Relaxed structures from a DFT study of the gas-phase reaction MoO2Br2 + SiH3OH → MoO(OSiH3)(OH)Br2; second reactant: a molecular model of a lone silanol, in its smallest model, surface modeled: silica

They can include metastable forms and fragments. Learned potentials proposed many of the starting structures.

A free molecule (2 Br, 4 H, 1 Mo, 3 O and 1 Si atoms, singlet), relaxed in ωB97X-D3(BJ):
11
pbc="F F F"
Mo -0.62 1.107 0.145
Br -0.603 -0.418 2.127
Br 1.031 2.037 -1.395
O -0.135 2.366 1.415
H 0.536 2.283 2.104
O -2.122 1.636 -0.238
O -0.533 -0.478 -0.78
Si 0.417 -1.852 -0.821
H -0.317 -2.952 -0.16
H 1.704 -1.579 -0.141
H 0.641 -2.151 -2.254

The reactants' complex (2 Br, 4 H, 1 Mo, 3 O and 1 Si atoms, singlet), relaxed in ωB97X-D3(BJ):
11
pbc="F F F"
Mo -1.008 1.482 0.26
Br 0.37 2.8 -1.277
Br -2.337 -0.522 -0.139
O -2.253 2.564 0.418
O -0.322 1.417 1.765
O 0.632 -0.073 -0.466
H 1.368 0.364 -0.913
Si 0.827 -1.687 -0.005
H 0.305 -1.829 1.367
H 0.13 -2.577 -0.957
H 2.289 -1.939 -0.054
